Relaxed structures: amorphous Al40.5Y26Si18.5Ta15 oxide

A learned potential made each cell by melting and quenching, and set its density. DFT then relaxed only the atoms.

A cell of the glass (Al12O50Si5Ta4Y8), relaxed in r2SCAN:
79
Lattice="10.1199 0 0 0 10.1199 0 0 0 10.1199" pbc="T T T"
O 5.384 8.764 0.009
O 10.021 2.939 0.096
Al 9.726 7.036 0.318
O 3.207 0.26 0.41
O 7.226 3.816 0.454
Ta 5.002 0.379 0.677
Si 0.685 4.248 0.744
O 8.168 7.657 0.847
O 9.659 5.394 0.926
O 7.266 0.068 1.012
O 0.89 7.94 1.095
O 5.401 2.183 1.422
Y 7.967 2.187 1.79
Y 7.234 5.558 1.82
O 1.489 3.82 2.08
Al 7.716 8.812 2.284
Y 3.9 3.561 2.38
O 5.164 5.294 2.502
Si 0.754 8.189 2.719
O 4.676 0.004 3.015
O 9.703 1.87 3.034
O 6.649 7.59 3.037
O 9.389 8.838 3.046
O 1.852 9.285 3.087
O 7.617 3.896 3.18
O 7.348 0.266 3.381
O 2.67 1.984 3.408
O 0.977 6.797 3.497
Al 2.976 0.293 3.636
Al 1.003 2.706 3.662
Si 5.893 0.596 4.009
Y 4.946 6.658 4.088
O 5.622 2.183 4.203
O 3.172 4.811 4.48
Y 9.225 0.495 4.726
Al 7.047 3.388 4.747
O 0.596 4.192 4.736
Al 1.67 5.86 4.79
O 0.908 1.644 5.248
O 2.971 7.285 5.295
O 5.922 9.866 5.422
O 2.903 10.008 5.435
O 7.743 1.953 5.582
O 5.671 4.435 5.554
O 8.17 4.557 5.827
Al 3.936 4.003 5.878
O 6.206 6.942 5.891
Si 9.796 4.453 6.094
Al 6.874 8.535 6.213
O 8.634 8.687 6.22
Al 2.274 1.402 6.303
O 0.357 5.991 6.27
Si 2.676 8.563 6.253
O 3.754 2.344 6.394
O 1.177 8.497 6.865
Y 6.147 1.509 7.064
Ta 6.693 5.428 7.134
Al 9.724 7.468 7.073
O 3.255 4.934 7.231
O 10.051 3.438 7.342
O 3.644 8.806 7.543
O 8.174 6.368 7.666
O 6.353 8.958 7.828
O 1.503 1.125 7.884
O 6.258 3.706 8.022
O 8.239 1.264 8.17
O 5.359 6.272 8.377
Ta 9.966 1.866 8.607
Al 4.889 8.037 8.594
O 9.912 7.766 8.851
Ta 3.408 5.395 9.009
O 5.507 1.416 9.205
Y 1.727 9.145 9.263
Y 8.01 9.305 9.299
O 3.232 7.208 9.416
O 10.023 0.267 9.683
O 1.729 4.834 9.742
Al 5.82 3.167 9.772
O 4.348 4.158 10.095

A cell of the glass (Al12O51Si5Ta5Y7), relaxed in r2SCAN:
80
Lattice="10.1482 0 0 0 10.1482 0 0 0 10.1482" pbc="T T T"
Y 4.49 3.12 0.031
O 4.138 8.998 0.003
O 2.945 1.349 0.288
O 7.38 10.002 0.309
O 0.346 3.041 0.499
O 0.284 0.65 0.928
O 8.454 7.411 0.872
Y 0.192 8.634 0.898
Y 6.328 8.231 0.953
Si 3.497 10.097 1.031
O 6.426 2.285 1.189
O 9.184 4.88 1.193
O 1.675 6.887 1.437
Y 1.729 4.732 1.581
O 4.173 4.421 1.725
O 2.277 9.422 1.842
Si 8.429 6.132 1.91
O 4.736 0.266 2.046
Al 9.998 1.996 1.972
O 6.812 5.887 2.164
Al 2.572 7.862 2.599
O 4.36 7.88 2.708
O 8.495 1.556 2.765
Al 5.487 4.87 2.786
Al 6.771 2.054 2.91
O 7.052 8.821 2.995
O 0.874 2.864 3.122
O 9.825 9.147 3.131
O 9.366 6.449 3.175
O 6.063 3.432 3.694
Ta 5.206 9.326 3.72
O 2.254 4.909 3.961
Ta 8.382 9.952 4.026
O 6.443 0.759 4.092
O 1.729 7.652 4.139
O 4.943 5.682 4.285
Al 10.062 7.538 4.349
O 3.778 9.817 4.732
Ta 1.478 3.453 4.866
O 7.558 5.825 5.133
O 5.788 8.034 5.136
Si 6.076 6.462 5.202
O 8.725 8.446 5.312
O 8.905 0.937 5.417
O 2.444 1.996 5.361
Y 2.871 6.47 5.554
O 9.926 3.628 5.753
O 0.125 6.347 5.835
Y 5.323 3.544 5.888
Al 3.204 0.505 6.152
O 2.627 4.49 6.515
Ta 8.905 5.229 6.49
O 1.677 9.762 6.514
O 4.713 1.59 6.559
O 5.413 5.918 6.596
O 7.347 3.766 6.762
Al 8.181 8.555 7.033
Y 8.838 2.071 7.199
O 7.022 9.836 7.276
O 4.052 9.532 7.524
Al 5.494 0.402 7.633
O 7.867 6.753 7.55
O 3.008 6.782 7.946
O 9.551 9.131 7.937
Si 0.859 9.788 7.874
O 9.449 4.477 8.197
Al 3.049 5.006 8.19
O 0.709 1.263 8.294
O 4.782 4.383 8.348
Ta 6.321 5.684 8.41
Al 3.318 8.394 8.669
O 5.746 1.437 9.071
O 1.673 9.047 9.101
O 8.273 2.219 9.441
O 5.617 7.009 9.381
O 2.539 4.187 9.645
O 7.198 4.636 9.629
Al 8.892 3.941 9.85
Al 1.206 1.641 9.942
Si 7.035 1.358 10.099

A cell of the glass (Al12O52Si6Ta4Y8), relaxed in r2SCAN:
82
Lattice="10.2565 0 0 0 10.2565 0 0 0 10.2565" pbc="T T T"
O 6.377 9.571 0.044
Ta 9.308 5.171 0.345
O 0.758 9.096 0.321
Al 6.37 3.398 0.427
O 5.948 6.729 0.388
O 3.092 0.3 0.572
Si 3.248 4.111 0.601
O 7.714 4.409 0.887
O 4.833 3.99 0.976
O 8.717 8.332 0.964
O 9.099 0.841 1.102
O 6.575 1.862 1.222
Ta 6.811 8.118 1.363
Y 1.297 1.275 1.522
O 2.294 7.149 1.663
Y 4.713 0.323 1.924
Si 7.789 1.12 2.006
O 2.592 4.535 2.036
O 10.02 5.726 1.974
Y 4.292 6.235 2.162
Y 0.391 8.025 2.31
O 5.156 8.342 2.375
O 3.29 2.076 2.549
O 7.114 10.04 2.634
O 7.33 6.949 2.763
O 0.953 10.052 3.03
O 0.424 2.575 3.161
O 8.156 1.989 3.381
O 3.508 9.607 3.526
Y 1.037 4.755 3.609
O 5.253 1.415 4.233
Si 9.555 2.167 4.249
Ta 3.791 2.608 4.224
O 5.235 4.169 4.151
O 4.147 6.787 4.306
Al 4.654 8.498 4.298
Al 2.113 10.164 4.374
O 0.972 6.787 4.514
Al 7.517 7.281 4.454
O 9.084 8.113 4.601
O 6.388 8.598 4.866
O 2.79 4.31 4.969
Y 6.99 0.465 5.059
O 2.541 1.489 5.086
O 9.716 3.52 5.197
O 9.373 0.967 5.332
O 7.302 5.72 5.251
Si 6.194 4.548 5.419
Si 0.215 7.886 5.433
O 1.128 9.248 5.537
Al 3.68 5.719 5.633
O 4.116 9.207 5.9
O 6.724 3.142 6.031
O 5.15 5.196 6.565
Si 9.9 3.507 6.849
O 3.103 6.818 6.925
O 10.099 7.765 7.017
Y 0.223 0.28 7.249
O 10.116 5.032 7.182
O 0.965 2.653 7.347
O 6.619 0.77 7.453
Ta 3.728 8.455 7.51
Al 7.028 2.508 7.636
O 8.774 2.652 7.637
O 2.357 9.861 7.871
O 5.65 8.259 8.043
Al 9.844 6.446 8.098
Y 6.097 5.91 8.638
Al 6.813 9.647 8.583
O 8.645 9.676 8.637
O 6.35 3.54 8.912
O 8.328 6.075 9.005
Al 1.085 2.668 9.106
O 0.751 0.967 9.411
O 3.027 8.119 9.419
O 0.533 6.393 9.603
Al 2.157 9.716 9.652
O 3.288 5.474 9.954
O 2.509 2.919 10.086
O 10.22 3.661 10.065
Al 2.166 6.817 10.194
Al 9.38 9.7 10.243

A cell of the glass (Al12O52Si6Ta4Y8), relaxed in r2SCAN:
82
Lattice="10.2565 0 0 0 10.2565 0 0 0 10.2565" pbc="T T T"
O 8.288 6.34 0.215
Si 7.09 0.538 0.35
O 6.049 1.769 0.437
O 1.949 9.199 0.496
O 0.422 1.484 0.551
O 9.412 3.815 0.883
O 6.804 4.563 1.23
Si 8.386 5.051 1.22
O 0.463 7.005 1.233
O 3.624 7.322 1.228
Y 5.869 7.095 1.284
Y 10.031 9.764 1.307
O 7.833 0.147 1.758
Y 1.45 3.023 1.78
Al 2.835 8.656 2.047
O 8.884 5.609 2.663
O 3.08 10.248 2.691
O 3.369 2.844 2.825
O 6.063 8.63 2.794
O 1.413 5.021 3.132
Ta 0.216 6.689 3.052
O 0.375 0.627 3.226
O 5.439 6.214 3.207
O 1.643 8.08 3.245
Al 6.939 10.199 3.29
Al 3.916 1.291 3.452
O 5.622 1.068 3.645
O 9.275 8.125 3.599
Y 4.123 4.621 3.944
O 8.161 1.151 4.199
O 10.207 2.993 4.242
Si 9.766 1.417 4.376
Ta 5.462 7.715 4.505
O 4.006 8.803 4.63
Al 0.864 4.388 4.743
Y 1.83 9.688 4.834
O 6.954 9.305 4.924
Al 8.354 8.213 5.097
O 3.123 1.282 5.198
O 0.323 6.021 5.233
O 4.106 6.291 5.256
O 7.225 6.85 5.358
O 4.841 3.087 5.524
O 2.379 3.888 5.473
O 0.077 0.719 5.737
Y 6.438 1.357 5.726
Si 3.335 2.691 6.052
O 1.975 7.945 6.448
O 9.496 8.414 6.402
Al 3.495 7.143 6.617
Al 0.428 7.126 6.682
O 8.012 2.279 6.76
O 5.067 7.986 6.83
Al 7.333 6.054 6.916
O 8.626 4.903 7.047
O 5.871 5.238 7.332
O 6.834 10.132 7.509
Y 9.421 0.236 7.737
O 3.21 2.638 7.654
Si 8.515 3.453 7.735
O 3.389 6.029 8.072
O 7.568 7.44 8.075
O 1.369 0.183 8.182
Ta 5.981 8.736 8.328
O 9.899 2.811 8.351
O 0.275 6.702 8.414
Si 4.913 5.588 8.534
O 4.146 9.56 8.765
O 7.585 3.564 9.082
Al 9.027 7.33 9.196
Al 3.161 3.306 9.275
O 5.408 6.865 9.39
Ta 2.632 0.159 9.459
O 4.776 4.197 9.486
O 9.413 8.973 9.575
O 8.325 1.074 9.691
Al 9.431 2.455 10.005
Y 1.977 6.5 9.996
O 3.083 1.826 10.205
Al 6.29 3.432 10.223
O 6.423 9.348 10.166
O 2.12 4.34 10.25

A cell of the glass (Al12O51Si5Ta5Y7), relaxed in r2SCAN:
80
Lattice="10.1482 0 0 0 10.1482 0 0 0 10.1482" pbc="T T T"
Al 7.459 9.182 0.149
Al 6.609 3.7 0.162
Al 9.619 4.468 0.343
O 8.86 6.175 0.359
O 8.84 0.064 0.619
O 8.294 3.402 0.672
O 3.207 1.843 1.128
Al 7.163 6.269 1.119
O 1.506 9.455 1.083
O 6.72 7.992 1.327
O 0.845 4.739 1.368
O 5.82 2.873 1.471
Si 0.033 10.019 1.544
O 2.27 6.808 1.953
O 4.079 9.027 1.985
Y 7.72 1.633 2.122
Al 4.215 2.842 2.146
O 0.117 1.318 2.259
Al 2.434 8.497 2.333
O 3.391 4.371 2.575
O 9.585 8.911 2.594
O 7.036 5.404 2.661
Al 5.719 8.793 2.671
O 6.624 0.076 2.958
Ta 1.673 5.225 3.059
O 4.602 2.426 3.809
O 10.079 6.456 3.797
Al 0.368 1.951 3.888
O 0.716 3.769 3.856
O 1.755 8.829 3.908
O 8.627 2.513 3.989
Y 4.904 5.41 3.991
O 5.397 7.648 4.002
Y 8.512 4.793 4.291
Ta 9.712 8.258 4.359
O 2.011 1.558 4.654
O 2.671 5.725 4.676
O 10.029 0.343 4.928
O 7.987 8.144 5.061
O 6.672 5.72 5.349
Al 6.4 7.466 5.44
Ta 3.931 2.15 5.486
O 3.756 0.22 5.585
Ta 1.904 9.86 5.581
O 4.327 4.189 5.867
Y 8.36 1.649 6.046
O 0.506 8.249 6.038
Al 2.543 4.798 6.278
O 5.607 1.823 6.396
O 8.13 3.869 6.375
O 0.664 5.347 6.371
O 2.778 8.289 6.743
O 2.446 2.984 6.804
O 5.373 7.293 6.933
Al 1.332 7.004 7.059
O 10.044 2.621 7.16
O 1.475 0.529 7.282
Al 9.613 4.462 7.371
Y 6.365 4.936 7.429
O 2.714 5.92 7.62
O 7.578 0.518 7.69
Si 1.323 2.085 7.654
Si 4.146 8.13 7.667
O 8.425 5.852 7.869
O 4.794 9.619 7.94
Ta 5.935 1.093 8.228
O 6.398 2.962 8.713
O 0.461 7.212 8.66
O 4.033 1.649 8.917
O 0.26 4.542 8.968
Si 9.024 6.901 8.977
O 8.056 8.161 9.05
O 1.572 2.209 9.249
O 3.648 7.796 9.207
Si 3.054 2.592 9.815
Y 2.2 5.9 9.8
O 3.422 4.126 9.863
O 6.342 5.385 9.958
O 6.146 0.217 10.051
Y 3.783 9.854 10.123

A cell of the glass (Al12O52Si6Ta4Y8), relaxed in r2SCAN:
82
Lattice="10.2565 0 0 0 10.2565 0 0 0 10.2565" pbc="T T T"
O 0.636 3.549 0.417
O 4.988 2.781 0.545
Y 2.853 3.593 0.501
O 2.786 8.679 0.547
O 4.513 5.263 0.642
Ta 8.999 9.536 0.817
O 9.798 5.928 1.017
Ta 6.081 4.358 1.119
O 4.955 0.237 1.234
Al 6.347 7.701 1.594
O 8.435 1.214 1.751
O 7.027 6.051 1.79
Al 3.798 9.278 1.815
O 0.119 8.98 1.938
O 7.452 9.053 1.889
O 8.493 3.755 2.192
Al 8.73 5.557 2.34
O 2.931 3.281 2.681
O 5.013 8.215 2.714
O 5.852 3.565 2.809
Si 8.948 2.357 2.898
O 2.557 9.716 2.976
O 0.262 2.325 3.094
O 1.727 7.203 3.107
Si 1.237 8.711 3.122
Y 6.497 0.411 3.231
Al 4.425 2.905 3.598
Al 1.551 3.213 3.827
O 4.627 1.191 3.9
O 8.977 6.187 3.886
O 8.11 1.892 4.237
Al 2.195 6.352 4.549
Al 5.252 7.759 4.534
O 1.449 4.764 4.585
O 0.775 9.218 4.591
O 6.672 9.095 4.66
O 3.915 6.522 4.774
Y 2.901 0.146 5.131
O 2.283 2.233 5.121
O 4.34 3.684 5.198
O 6.432 6.559 5.172
Al 8.171 6.388 5.387
O 4.383 8.864 5.801
O 10.191 2.773 5.889
O 1.207 6.937 6.005
Ta 8.694 1.813 6.238
Si 3.28 2.936 6.218
O 8.676 7.922 6.242
Al 7.438 9.363 6.242
O 6.823 0.908 6.421
O 8.521 4.982 6.43
Y 5.206 5.336 6.44
O 9.152 0.009 6.494
Ta 0.329 8.584 6.565
Y 0.508 4.781 6.677
O 4.053 1.67 6.874
O 1.572 10.055 6.884
O 2.632 3.995 7.224
O 6.188 3.565 7.397
Si 4.671 8.482 7.352
Al 5.737 1.849 7.463
O 6.336 8.667 7.571
O 4.333 6.914 7.658
O 8.49 2.598 7.956
Al 7.735 4.463 8.066
O 6.932 6.03 8.256
O 0.594 8.234 8.348
O 3.79 9.203 8.448
O 9.697 4.802 8.809
Al 6.961 7.599 8.945
O 5.759 1.083 9.04
Y 1.859 9.974 9.099
Y 3.578 7.019 9.734
O 8.353 8.397 9.757
O 9.928 0.495 9.932
O 3.106 1.436 9.938
O 1.877 5.569 9.858
O 7.308 3.94 9.985
Y 9.064 2.563 10.094
Si 0.338 5.12 10.148
Si 4.718 1.267 10.237
O 5.731 7.708 10.227
